Relaxed structures from a DFT study of interstitial O near the interface of amorphous Al2O3 on amorphous InGa3Zn2O8

They can include metastable forms and reference structures, such as a clean host or a free molecule. Learned potentials proposed many of the starting structures, and made any amorphous part.

A periodic cell (Al52Ga30In10O159Zn20, charge +2), relaxed in r2SCAN:
271
Lattice="11 0 0 0 11 0 0 0 25.3497" pbc="T T T"
O 7.9 9.329 0.224
In 2.485 3.913 0.325
O 0.313 10.013 0.26
Zn 7.44 0.208 0.692
Zn 3.601 0.791 0.672
O 9.118 5.49 0.731
O 5.959 7.069 0.932
Ga 5.587 5.149 0.97
Ga 3.334 7.33 1.022
Ga 9.608 9.13 0.997
O 5.749 3.135 1.149
O 3.717 5.492 1.065
O 1.538 7.889 1.259
In 0.129 6.33 1.41
O 8.883 3.113 1.617
O 0.261 1.105 1.694
O 2.939 2.389 1.673
Zn 10.846 2.988 1.687
O 8.255 5.654 1.736
O 3.333 10.209 1.702
Zn 1.468 10.003 1.851
O 6.243 0.372 2.204
O 8.956 10.578 2.153
O 9.929 7.837 2.431
O 0.576 4.56 2.47
Ga 5.993 2.115 2.624
O 4.026 7.867 2.67
O 5.952 5.343 2.852
Ga 10.255 0.456 3.139
Zn 8.212 4.117 3.096
Ga 5.729 7.199 3.05
O 7.276 8.093 3.299
Ga 3.862 9.921 3.423
Ga 2.784 2.089 3.454
O 0.443 9.992 3.579
In 7.244 10.111 3.562
O 7.319 2.575 3.832
O 4.628 2.54 3.875
O 1.092 6.792 3.852
Ga 10.984 8.232 3.94
Zn 4.715 4.577 4.011
Zn 8.624 7.012 3.992
O 2.857 0.414 4.087
Ga 1.245 4.859 4.158
O 10.039 1.888 4.272
Zn 2.979 7.144 4.289
O 5.376 9.895 4.447
O 1.723 2.984 4.609
O 8.578 5.231 4.554
O 3.072 5.205 4.759
O 2.921 8.974 4.95
O 8.666 10.765 4.944
O 5.049 7.236 5.018
Ga 8.324 1.642 5.129
Zn 1.654 10.481 5.168
O 9.874 7.955 5.4
Ga 5.367 2.436 5.614
O 5.83 4.22 5.712
Zn 10.724 2.895 5.839
O 0.487 4.724 5.879
Ga 4.581 8.872 5.924
O 6.632 1.181 5.997
Zn 4.764 5.947 6.37
O 8.773 2.845 6.518
In 7.703 4.853 6.495
In 2.403 3.873 6.601
O 0.521 10.257 6.65
Zn 10.72 6.343 6.651
In 9.154 9.617 6.668
O 3.953 2.396 6.783
O 4.493 10.47 6.974
O 7.1 9.213 7.165
Ga 6.278 10.84 7.257
O 1.378 7.059 7.374
O 0.931 2.432 7.46
O 9.17 5.809 7.543
O 6.253 6.112 7.613
O 3.662 5.11 7.75
Zn 1.457 0.552 7.826
O 4.189 8.079 7.751
Ga 0.886 8.729 7.755
O 8.951 0.234 8.113
O 10.117 8.697 8.343
Ga 4.453 1.919 8.485
In 8.059 2.156 8.467
O 6.14 1.141 8.637
O 7.123 4.023 8.746
Zn 2.908 6.732 8.692
Ga 3.85 9.82 8.668
In 6.18 7.875 8.769
O 3.162 0.75 8.948
Ga 5.396 4.866 8.871
O 1.996 9.612 8.858
Ga 0.363 2.751 9.234
Zn 8.821 5.103 9.297
O 9.623 3.22 9.526
O 5.457 9.693 9.642
O 4.556 3.309 9.678
O 0.263 0.9 9.759
O 1.647 3.962 9.781
Ga 9.604 10.961 9.839
O 4.86 6.318 9.946
Ga 9.505 7.883 9.856
O 7.781 7.308 9.956
Zn 1.933 0.097 10.42
O 10.071 6.227 10.393
Zn 6.284 0.214 10.547
O 8.187 1.004 10.563
O 2.093 6.978 10.555
Ga 3.108 3.356 10.816
O 9.838 9.45 10.927
In 0.799 5.422 11.144
O 3.01 9.812 11.305
O 2.472 1.787 11.553
In 9.141 2.574 11.669
Zn 7.875 6.316 11.725
Ga 4.473 6.364 11.754
O -0.001 3.53 11.944
Ga 2.218 8.298 11.874
O 5.319 1.018 12.033
O 3.522 4.697 12.026
O 8.202 4.445 12.11
O 6.108 6.888 12.403
Zn 3.698 0.143 12.545
O 10.305 1.087 12.809
Ga 1.091 1.564 12.815
Ga 9.88 9.087 12.794
O 8.521 7.837 12.933
O 3.505 7.461 12.951
O 0.655 8.324 12.971
O 0.653 5.635 13.255
Ga 6.183 1.859 13.382
O 1.968 0.061 13.492
Ga 6.761 8.236 13.523
O 8.032 2.11 13.61
O 5.984 3.671 13.639
Al 0.062 4.053 13.66
Zn 4.106 4.135 13.751
Al 7.821 4.083 13.81
O 6.577 10.03 13.753
O 1.286 2.86 14.074
Al 0.731 7.047 14.246
O 9.728 10.018 14.376
Ga 9.453 0.938 14.57
O 9.559 4.032 14.574
O 7.513 5.59 14.779
Al 3.762 7.486 14.797
O 4.229 5.695 15.002
O 5.531 1.352 15.092
O 5.798 7.605 15.073
O 3.376 9.291 15.057
Al 2.004 10.456 15.128
O 2.111 6.778 15.251
O 10.354 7.264 15.285
Al 6.498 10.838 15.29
O 3.309 3.419 15.489
Al 5.899 5.776 15.616
Al 8.804 6.468 15.71
Al 1.467 2.496 15.842
O 8.099 0.344 15.897
O 10.56 1.892 15.881
Al 2.577 5.118 15.872
Al 9.966 8.98 15.858
O 2.303 0.936 16.026
O 0.677 9.638 16.039
Al 4.819 2.687 16.143
O 0.872 4.268 16.148
O 8.305 8.202 16.062
Al 9.89 3.568 16.387
O 5.863 4.108 16.47
O 5.771 9.806 16.497
Al 6.625 8.21 16.705
Al 4.1 9.363 16.69
O 8.175 2.851 16.925
O 9.062 5.175 16.926
O 4.122 7.651 16.979
O 6.755 6.361 17.168
Al 7.396 4.394 17.344
Al 8.072 1.193 17.461
O 4.376 1.909 17.624
O 2.717 5.31 17.613
O 2.942 10.164 17.63
O 1.618 2.503 17.804
Al 1.177 9.589 17.779
Al 2.745 0.99 17.9
Al 2.975 6.984 18.131
O 10.374 3.443 18.247
Al 1.272 4.326 18.217
O 1.491 7.925 18.247
O 10.291 9.082 18.181
O 6.636 0.608 18.327
O 6.96 8.543 18.428
O 9.445 0.789 18.508
O 0.984 0.178 18.609
Al 0.012 1.785 18.576
O 0.215 5.702 18.661
Al 7.352 6.843 18.898
Al 9.558 5.021 19.003
Al 10.843 7.419 18.979
O 7.614 4.718 19.081
O 9.086 6.83 19.126
Al 5.199 1.527 19.162
Al 6.487 10.054 19.345
Al 9.544 10.22 19.376
O 3.488 0.895 19.649
O 4.866 9.315 19.694
O 3.6 6.805 19.752
O 2.006 4.218 19.998
O 5.996 2.89 20.098
O 6.079 6.426 20.06
O 0.554 1.871 20.294
O 8.037 10.011 20.259
Al 1.099 0.118 20.488
Al 6.224 4.684 20.463
O 5.773 0.426 20.609
Al 5.012 7.788 20.647
O 2.232 9.703 20.614
Al 3.053 5.467 20.728
O 0.268 7.459 20.724
Al 3.907 10.458 20.68
O 9.836 4.696 20.783
O 10.541 10.3 20.798
Al 1.455 3.025 21.204
Al 6.566 1.786 21.424
O 4.481 4.63 21.382
Al 0.199 5.762 21.583
Al 1.86 8.135 21.562
O 6.357 8.43 21.716
O 8.274 2.164 21.884
O 1.958 6.26 21.853
O 3.727 8.133 21.927
Al 7.718 9.441 21.911
Al 8.821 3.916 22.001
O 7.255 4.797 21.985
O 2.842 2.389 22.157
O 1.141 0.349 22.29
O 0.694 4.036 22.392
O 4.027 10.867 22.525
Al 4.22 3.384 22.612
Al 10.75 10.147 22.598
O 9.235 8.984 22.73
O 5.709 2.434 22.827
O 7.177 10.941 22.897
Al 2.604 0.825 23.032
O 10.282 6.033 23.075
O 0.934 8.807 23.066
Al 8.478 1.165 23.385
Al 6.714 5.706 23.425
Al 4.322 7.847 23.527
O 5.157 6.352 23.634
Al 9.463 7.451 23.627
Al 5.465 10.685 23.577
O 9.302 3.747 23.738
O 10.036 0.464 23.821
Al 0.019 4.318 23.978
O 7.773 7.014 24.029
O 5.488 9.044 24.248
O 4.075 3.445 24.373
O 2.147 0.767 24.702
Al 5.706 2.568 24.72
O 2.97 8.005 24.659
O 7.627 1.837 24.819
O 6.714 4.468 24.766
Al 1.148 8.474 24.825
O 5.218 0.818 24.912
O 0.415 2.799 25.052
O 1.003 5.299 25.107
O 10.373 7.79 25.114
Al 6.753 8.085 25.079
Al 0.403 0.913 25.164
Ga 8.314 3.603 25.305

A periodic cell (Al52Ga30In10O159Zn20, charge +2), relaxed in r2SCAN:
271
Lattice="11 0 0 0 11 0 0 0 25.3497" pbc="T T T"
O 7.875 9.364 0.239
Ga 8.355 3.92 0.292
O 0.317 9.914 0.286
In 2.536 3.89 0.426
Zn 7.559 0.309 0.653
Zn 3.639 0.667 0.703
O 5.594 7.182 0.682
Ga 9.611 9.096 0.935
Ga 5.551 5.218 0.962
Ga 3.462 7.33 1.027
O 8.98 5.482 1.129
O 5.83 3.187 1.196
O 3.697 5.452 1.171
O 1.55 7.735 1.217
In 0.022 6.198 1.264
O 9.024 2.826 1.619
O 3.028 2.286 1.678
Zn 10.968 2.884 1.726
O 3.325 10.084 1.737
O 0.403 1.003 1.79
Zn 1.468 9.703 1.919
O 9.019 10.558 2.123
O 6.297 0.344 2.157
O 0.821 4.482 2.338
O 9.892 7.793 2.334
Ga 6.061 2.082 2.613
O 6.025 5.506 2.792
Zn 8.332 6.393 2.764
O 3.966 7.803 2.8
O 7.279 7.99 3.062
Ga 10.31 0.375 3.17
Zn 8.741 3.625 3.317
Ga 5.655 7.278 3.354
In 7.319 10.008 3.437
Ga 2.84 2.006 3.456
Ga 3.884 9.863 3.463
O 0.403 9.83 3.613
O 7.295 2.429 3.943
O 4.668 2.527 3.858
Zn 4.785 4.553 3.88
O 0.974 6.721 3.89
Ga 10.728 8.075 3.97
O 2.883 0.341 4.135
Ga 1.295 4.825 4.096
O 10.019 1.869 4.28
O 8.745 5.226 4.292
Zn 2.807 7.154 4.329
O 5.46 9.763 4.393
O 1.79 2.973 4.575
O 3.159 5.238 4.729
O 8.683 10.671 4.915
O 3.004 8.916 5.053
Zn 1.635 10.336 5.146
Ga 8.318 1.503 5.221
O 5.243 7.23 5.192
Ga 5.493 2.43 5.565
O 5.899 4.247 5.606
O 10.05 7.984 5.645
O 0.536 4.699 5.84
Zn 10.709 2.906 5.87
Ga 4.681 8.868 5.99
O 6.671 1.145 6.141
In 7.807 4.962 6.177
Zn 4.772 5.844 6.361
O 8.763 2.87 6.49
In 2.443 3.839 6.554
Zn 10.751 6.319 6.606
O 4.052 2.429 6.737
In 9.114 9.55 6.682
O 0.567 10.286 6.693
O 4.569 10.456 7.011
O 7.081 9.135 7.2
O 0.95 2.453 7.439
Ga 6.352 10.806 7.43
O 9.162 5.75 7.468
O 1.34 7.044 7.483
O 6.29 5.998 7.604
O 3.666 5.095 7.74
Zn 1.495 0.584 7.769
O 4.233 8.044 7.784
Ga 0.857 8.742 7.777
O 8.802 0.236 8.057
Ga 4.441 1.895 8.447
In 8.03 2.223 8.463
O 10.112 8.867 8.478
O 6.128 1.176 8.722
Zn 2.909 6.734 8.697
Ga 3.868 9.785 8.677
In 6.189 7.81 8.786
O 3.137 0.724 8.894
Ga 5.406 4.818 8.92
O 2.038 9.502 8.916
O 7.116 4.034 9.019
Ga 0.356 2.739 9.215
Zn 8.783 5.154 9.261
O 9.63 3.23 9.506
O 5.511 9.701 9.622
O 0.237 0.863 9.682
O 4.499 3.281 9.653
O 1.632 3.948 9.784
Ga 9.579 10.912 9.755
O 4.871 6.297 9.937
O 7.814 7.221 9.94
Ga 9.52 7.892 9.921
O 10.158 6.232 10.295
Zn 1.897 0.039 10.366
O 8.209 0.996 10.543
Zn 6.298 0.24 10.581
O 2.223 6.923 10.649
Ga 3.081 3.327 10.812
O 9.771 9.464 10.979
In 0.813 5.411 11.154
O 3.007 9.818 11.319
O 2.433 1.749 11.515
In 9.128 2.578 11.645
Zn 7.774 6.298 11.744
Ga 4.358 6.386 11.724
Ga 2.198 8.323 11.912
O 5.309 1.04 12.05
O 10.985 3.53 11.954
O 3.5 4.67 12.024
O 8.207 4.461 12.128
O 6.021 6.923 12.377
Zn 3.674 0.179 12.525
O 10.283 1.085 12.809
Ga 1.063 1.554 12.795
Ga 9.827 9.087 12.827
O 8.465 7.828 12.944
O 3.466 7.475 12.996
O 0.619 8.322 12.977
O 0.651 5.634 13.271
Ga 6.176 1.862 13.407
O 1.956 0.064 13.489
Ga 6.701 8.244 13.52
O 8.024 2.116 13.611
O 5.984 3.678 13.656
Al 0.06 4.049 13.673
Zn 4.111 4.139 13.745
Al 7.818 4.087 13.821
O 6.547 10.038 13.773
O 1.283 2.842 14.059
Al 0.713 7.05 14.26
O 9.702 10.021 14.403
Ga 9.438 0.942 14.564
O 9.548 4.039 14.579
O 7.498 5.601 14.787
Al 3.739 7.489 14.817
O 4.205 5.696 15.008
O 5.52 1.36 15.117
O 5.768 7.611 15.089
O 3.361 9.295 15.084
Al 2.002 10.47 15.12
O 2.087 6.783 15.284
O 10.336 7.285 15.299
Al 6.482 10.841 15.314
O 3.301 3.411 15.48
Al 5.878 5.785 15.618
Al 8.782 6.494 15.715
Al 1.46 2.488 15.829
O 8.082 0.366 15.9
O 10.549 1.895 15.877
Al 2.558 5.1 15.851
Al 9.955 9.001 15.9
O 2.315 0.936 16.038
O 0.677 9.666 16.032
O 0.855 4.263 16.104
O 8.288 8.219 16.089
Al 4.808 2.698 16.16
Al 9.878 3.577 16.371
O 5.844 4.125 16.477
O 5.76 9.803 16.526
Al 6.617 8.208 16.734
Al 4.085 9.365 16.709
O 8.162 2.888 16.933
O 9.048 5.195 16.932
O 4.09 7.654 17.015
O 6.734 6.374 17.175
Al 7.369 4.429 17.353
Al 8.06 1.228 17.454
O 2.692 5.275 17.596
O 4.378 1.956 17.665
O 2.96 10.191 17.673
O 1.61 2.512 17.793
Al 1.181 9.632 17.76
Al 2.76 1.026 17.916
Al 2.878 6.956 18.074
O 10.261 9.126 18.144
O 10.388 3.47 18.215
Al 1.235 4.323 18.207
O 1.453 7.964 18.203
O 6.621 0.643 18.3
O 9.44 0.831 18.491
O 6.916 8.539 18.472
O 0.962 0.188 18.61
Al 0.005 1.804 18.561
O 0.209 5.751 18.58
Al 9.552 5.054 18.928
Al 10.826 7.458 18.941
Al 7.31 6.83 18.953
O 7.587 4.792 19.086
O 9.075 6.872 19.063
Al 5.218 1.589 19.213
Al 6.471 10.106 19.315
Al 9.558 10.274 19.362
O 3.454 0.952 19.674
O 3.409 6.78 19.737
O 4.863 9.306 19.749
O 1.911 4.22 20.02
O 5.927 6.389 20.016
O 6.083 2.868 20.176
O 8.027 10.122 20.221
O 0.529 1.869 20.279
Al 1.087 0.129 20.483
Al 6.213 4.657 20.514
Al 4.785 7.687 20.491
O 5.744 0.432 20.569
O 2.228 9.724 20.61
O 9.864 4.742 20.662
O 0.256 7.49 20.685
Al 3.901 10.52 20.682
Al 2.966 5.429 20.77
O 10.522 10.313 20.822
Al 1.39 3.014 21.228
O 4.421 4.587 21.357
O 7.631 7.768 21.352
Al 0.116 5.807 21.545
Al 1.82 8.154 21.547
Al 6.698 1.69 21.55
O 6.422 8.413 21.582
O 1.87 6.239 21.902
O 3.713 8.123 21.885
Al 7.871 9.63 21.91
O 8.377 2.364 21.969
O 7.268 4.877 22.017
Al 8.946 4.216 22.09
O 1.139 0.4 22.28
O 2.776 2.459 22.256
O 0.491 3.974 22.384
O 4.01 10.917 22.495
O 7.083 0.058 22.717
Al 4.233 3.389 22.658
Al 10.773 10.232 22.662
O 9.869 5.994 22.824
O 5.718 2.441 22.851
O 9.272 9.162 22.887
Al 2.598 0.839 23.059
O 0.948 8.831 23.054
Al 6.703 5.756 23.45
O 5.119 6.353 23.396
Al 4.291 7.849 23.501
Al 5.473 10.798 23.526
Al 8.838 1.788 23.596
Al 9.364 7.487 23.577
O 10.132 0.613 23.937
O 9.357 3.62 23.939
O 7.682 7.122 24.045
O 5.517 9.09 24.037
Al 0.136 4.004 24.075
O 4.135 3.491 24.426
O 2.201 0.579 24.718
O 2.986 8 24.654
Al 5.78 2.576 24.76
O 6.742 4.594 24.833
Al 1.162 8.396 24.805
O 5.213 0.835 24.921
O 7.604 1.931 24.866
O 1.001 5.212 24.991
O 10.38 7.705 25.015
O 0.632 2.651 25.118
Al 6.675 8.194 25.074
Al 0.508 0.786 25.281

A periodic cell (Al52Ga30In10O159Zn20, charge +2), relaxed in r2SCAN:
271
Lattice="11 0 0 0 11 0 0 0 25.3497" pbc="T T T"
O 7.869 9.328 0.243
O 0.314 9.985 0.258
In 2.451 3.917 0.353
Zn 7.395 0.217 0.671
Zn 3.604 0.779 0.673
O 8.281 5.646 0.802
O 5.674 7.143 0.764
Ga 5.565 5.194 0.947
Ga 3.501 7.35 0.978
Ga 9.606 9.151 0.987
O 5.801 3.177 1.143
O 3.692 5.463 1.098
O 1.616 7.875 1.248
In 0.2 6.349 1.524
Zn 10.857 3 1.628
O 8.915 3.179 1.583
O 0.274 1.116 1.67
O 2.973 2.374 1.673
O 3.361 10.197 1.711
Zn 1.5 9.9 1.836
O 8.967 5.714 1.942
O 8.967 10.61 2.144
O 6.256 0.402 2.225
O 0.725 4.499 2.445
O 9.971 7.941 2.451
Ga 6.059 2.158 2.618
O 4.025 7.863 2.724
O 6.027 5.425 2.8
Ga 10.293 0.471 3.116
Zn 8.394 4.12 3.159
Ga 5.707 7.234 3.216
O 7.295 8.088 3.197
Ga 3.894 9.909 3.429
Ga 2.841 2.078 3.451
In 7.275 10.11 3.541
O 0.491 10.017 3.587
O 7.38 2.616 3.827
O 1.032 6.771 3.826
O 4.677 2.576 3.857
Zn 4.776 4.602 3.947
Zn 8.615 7.03 3.998
Ga 10.988 8.274 3.984
O 2.942 0.415 4.124
Ga 1.309 4.81 4.156
O 10.066 1.896 4.269
Zn 2.922 7.149 4.267
O 5.415 9.84 4.447
O 1.8 2.961 4.64
O 8.635 5.26 4.622
O 3.12 5.234 4.712
O 8.676 10.764 4.948
O 2.932 8.954 4.97
Ga 8.344 1.639 5.125
O 5.122 7.233 5.076
Zn 1.698 10.504 5.177
O 9.866 7.965 5.417
Ga 5.389 2.465 5.605
O 5.859 4.247 5.682
Zn 10.732 2.89 5.86
O 0.527 4.708 5.87
Ga 4.585 8.86 5.946
O 6.637 1.188 5.97
Zn 4.768 5.906 6.372
O 8.788 2.836 6.523
In 7.721 4.862 6.527
In 2.419 3.846 6.623
Zn 10.733 6.32 6.645
O 0.537 10.251 6.637
In 9.165 9.628 6.682
O 3.996 2.407 6.793
O 4.497 10.468 6.971
O 7.111 9.225 7.177
Ga 6.281 10.848 7.228
O 1.39 7.056 7.36
O 0.941 2.42 7.474
O 9.203 5.798 7.576
O 6.256 6.107 7.63
Ga 0.897 8.724 7.747
Zn 1.458 0.536 7.841
O 3.66 5.101 7.757
O 4.194 8.081 7.763
O 8.987 0.241 8.121
O 10.134 8.7 8.351
Ga 4.48 1.917 8.496
In 8.077 2.149 8.474
O 6.162 1.131 8.627
O 7.136 4.015 8.748
Zn 2.913 6.73 8.692
Ga 3.86 9.825 8.676
In 6.187 7.878 8.777
O 2.001 9.625 8.846
Ga 5.411 4.867 8.889
O 3.181 0.754 8.956
Ga 0.376 2.746 9.251
Zn 8.838 5.094 9.324
O 9.634 3.213 9.537
O 4.573 3.309 9.689
O 5.459 9.688 9.658
O 0.278 0.898 9.775
O 1.659 3.963 9.785
Ga 9.516 7.88 9.858
Ga 9.62 10.958 9.853
O 4.861 6.316 9.954
O 7.789 7.316 9.961
Zn 1.952 0.104 10.429
O 10.075 6.23 10.42
Zn 6.297 0.206 10.55
O 8.196 0.999 10.568
O 2.092 6.984 10.553
Ga 3.119 3.356 10.82
O 9.845 9.446 10.935
In 0.811 5.423 11.153
O 3.016 9.809 11.306
O 2.481 1.791 11.559
In 9.145 2.572 11.677
Zn 7.883 6.323 11.731
Ga 4.475 6.367 11.762
O 0.005 3.532 11.947
Ga 2.217 8.299 11.879
O 5.323 1.016 12.029
O 3.519 4.702 12.03
O 8.202 4.445 12.104
O 6.112 6.892 12.404
Zn 3.708 0.135 12.552
O 10.309 1.087 12.813
Ga 1.096 1.564 12.819
Ga 9.882 9.086 12.802
O 8.522 7.838 12.943
O 3.505 7.463 12.956
O 0.657 8.325 12.977
O 0.657 5.636 13.264
Ga 6.182 1.86 13.381
O 1.975 0.061 13.493
Ga 6.76 8.239 13.526
O 8.031 2.111 13.609
O 5.983 3.673 13.632
Al 0.065 4.054 13.665
Zn 4.104 4.134 13.754
Al 7.819 4.086 13.806
O 6.572 10.033 13.752
O 1.287 2.86 14.077
Al 0.73 7.049 14.254
O 9.728 10.021 14.381
Ga 9.453 0.938 14.573
O 9.556 4.031 14.57
O 7.511 5.593 14.773
Al 3.76 7.49 14.804
O 4.225 5.697 15.003
O 5.528 1.355 15.09
O 5.793 7.608 15.073
O 3.375 9.295 15.062
Al 2.004 10.46 15.132
O 2.11 6.782 15.259
O 10.352 7.27 15.291
Al 6.494 10.84 15.291
O 3.307 3.422 15.492
Al 5.896 5.779 15.611
Al 8.799 6.475 15.707
Al 1.464 2.498 15.846
O 8.095 0.347 15.896
O 10.558 1.894 15.883
Al 2.575 5.119 15.873
Al 9.964 8.985 15.868
O 2.302 0.94 16.03
O 0.676 9.646 16.042
Al 4.816 2.687 16.145
O 0.868 4.27 16.146
O 8.3 8.207 16.062
Al 9.885 3.57 16.384
O 5.861 4.11 16.464
O 5.767 9.807 16.496
Al 6.622 8.213 16.707
Al 4.097 9.367 16.698
O 8.171 2.853 16.922
O 9.056 5.178 16.919
O 4.115 7.654 16.98
O 6.751 6.364 17.162
Al 7.394 4.397 17.336
Al 8.065 1.195 17.461
O 4.375 1.913 17.628
O 2.709 5.309 17.615
O 2.936 10.171 17.634
O 1.613 2.508 17.808
Al 1.174 9.599 17.782
Al 2.744 0.998 17.907
Al 2.962 6.985 18.126
O 10.369 3.45 18.245
Al 1.258 4.33 18.215
O 1.482 7.932 18.243
O 10.282 9.089 18.172
O 6.631 0.603 18.322
O 6.951 8.542 18.431
O 9.438 0.795 18.507
O 0.971 0.186 18.614
Al 0.004 1.791 18.575
O 0.202 5.712 18.643
Al 7.342 6.841 18.897
Al 9.549 5.027 19
Al 10.832 7.425 18.968
O 7.608 4.725 19.07
O 9.077 6.836 19.123
Al 5.2 1.52 19.164
Al 6.482 10.053 19.351
Al 9.54 10.226 19.372
O 3.49 0.895 19.65
O 3.583 6.805 19.749
O 4.849 9.322 19.673
O 1.965 4.232 20.004
O 6.058 6.418 20.045
O 6.013 2.88 20.088
O 0.529 1.877 20.3
O 8.037 10.021 20.255
Al 6.211 4.674 20.442
Al 1.071 0.127 20.496
O 5.781 0.42 20.61
Al 4.995 7.787 20.623
O 2.198 9.717 20.6
Al 3.037 5.465 20.725
O 0.261 7.464 20.712
Al 3.881 10.447 20.678
O 9.832 4.707 20.778
O 10.521 10.296 20.807
Al 1.416 3.042 21.212
O 4.46 4.595 21.344
Al 6.575 1.785 21.426
Al 0.186 5.778 21.585
Al 1.841 8.148 21.552
O 6.36 8.455 21.658
O 8.278 2.192 21.906
O 1.951 6.272 21.853
O 3.706 8.198 21.883
Al 7.718 9.461 21.909
Al 8.819 3.947 22.015
O 7.248 4.806 21.953
O 2.802 2.398 22.155
O 1.119 0.345 22.299
O 0.66 4.055 22.405
O 4.01 10.896 22.511
Al 4.192 3.378 22.602
Al 10.736 10.139 22.613
O 5.679 2.419 22.815
O 9.216 8.99 22.757
O 7.182 10.972 22.889
Al 2.583 0.834 23.031
O 10.251 6.053 23.062
O 0.913 8.79 23.072
Al 8.482 1.192 23.402
Al 6.661 5.728 23.358
O 5.098 6.366 23.449
Al 4.305 7.883 23.475
Al 5.456 10.735 23.548
Al 9.433 7.451 23.656
O 10.029 0.466 23.84
O 9.267 3.799 23.777
Al 10.992 4.335 23.997
O 7.713 7.032 24.004
O 5.484 9.082 24.174
O 4.032 3.433 24.368
O 2.979 8 24.629
O 2.154 0.737 24.704
Al 5.678 2.598 24.709
O 6.604 4.463 24.67
O 7.62 1.867 24.827
Al 1.155 8.425 24.827
O 5.232 0.832 24.921
O 0.451 2.796 25.019
Al 6.701 8.118 25.059
Al 0.415 0.896 25.165
O 0.925 5.315 25.157
O 10.346 7.743 25.157
Ga 8.223 3.663 25.316
